Relaxed crystal structures

Mg5Ag (Amm2), relaxed in r2SCAN:
{"group": "Amm2", "cell": {"a": 4.946, "b": 3.165, "c": 15.956}, "sites": [["Mg", "2a", 0, 0, 0], ["Mg", "2a", 0, 0, 0.3273], ["Mg", "2a", 0, 0, 0.6603], ["Mg", "2b", 0.5, 0, 0.2064], ["Mg", "2b", 0.5, 0, 0.8891], ["Ag", "2b", 0.5, 0, 0.5495]]}

Mg5Ag (P63/mmc), relaxed in r2SCAN:
{"group": "P6_3/mmc", "cell": {"a": 5.796, "c": 8.875}, "sites": [["Mg", "4f", "1/3", "2/3", 0.0614], ["Ag", "2a", 0, 0, 0], ["Mg", "6h", 0.8324, 0.6648, 0.25]]}

Mg5Ag (R32), relaxed in r2SCAN:
{"group": "R32", "cell": {"a": 5.373, "c": 14.882}, "sites": [["Ag", "3a", 0, 0, 0], ["Mg", "6c", 0, 0, 0.3354], ["Mg", "9e", 0.3426, 0, 0.5]]}

Mg5Ag (I4/mcm), relaxed in r2SCAN:
{"group": "I4/mcm", "cell": {"a": 6.868, "c": 11.421}, "sites": [["Ag", "4a", 0, 0, 0.25], ["Mg", "4c", 0, 0, 0], ["Mg", "16l", 0.3393, 0.8393, 0.1411]]}

Mg5Ag (P-62m), no spin, relaxed in r2SCAN:
{"group": "P-62m", "cell": {"a": 5.379, "c": 4.933}, "sites": [["Ag", "1a", 0, 0, 0], ["Mg", "2c", "1/3", "2/3", 0], ["Mg", "3g", 0.3213, 0, 0.5]]}

Mg5Ag (R-3m), relaxed in r2SCAN:
{"group": "R-3m", "cell": {"a": 4.836, "c": 37.956}, "sites": [["Mg", "6c", 0, 0, 0.0405], ["Ag", "6c", 0, 0, 0.113], ["Mg", "6c", 0, 0, 0.1858], ["Mg", "6c", 0, 0, 0.2638], ["Mg", "6c", 0, 0, 0.3472], ["Mg", "6c", 0, 0, 0.4377]]}

Mg5Ag (P-6m2), relaxed in r2SCAN:
{"group": "P-6m2", "cell": {"a": 3.159, "c": 14.681}, "sites": [["Ag", "1a", 0, 0, 0], ["Mg", "2h", "1/3", "2/3", 0.1505], ["Mg", "2g", 0, 0, 0.3257], ["Mg", "1d", "1/3", "2/3", 0.5]]}

Mg5Ag (P-62m), no spin, relaxed in r2SCAN:
{"group": "P-62m", "cell": {"a": 5.428, "c": 9.824}, "sites": [["Mg", "1a", 0, 0, 0], ["Ag", "2c", "1/3", "2/3", 0], ["Mg", "6i", 0.3421, 0, 0.2384], ["Mg", "1b", 0, 0, 0.5], ["Mg", "2d", "1/3", "2/3", 0.5]]}

Mg5Ag (Pmmn), relaxed in r2SCAN:
{"group": "Pmmn", "origin": 1, "cell": {"a": 9.291, "b": 4.936, "c": 5.395}, "sites": [["Ag", "2a", 0, 0, 0.0673], ["Mg", "4f", 0.3326, 0, 0.0898], ["Mg", "4f", 0.1601, 0, 0.5738], ["Mg", "2b", 0, 0.5, 0.3866]]}

Mg5Ag (P6322), relaxed in r2SCAN:
{"group": "P6_322", "cell": {"a": 5.369, "c": 9.95}, "sites": [["Ag", "2c", "1/3", "2/3", 0.25], ["Mg", "2b", 0, 0, 0.25], ["Mg", "2d", "1/3", "2/3", 0.75], ["Mg", "6g", 0.3404, 0, 0]]}
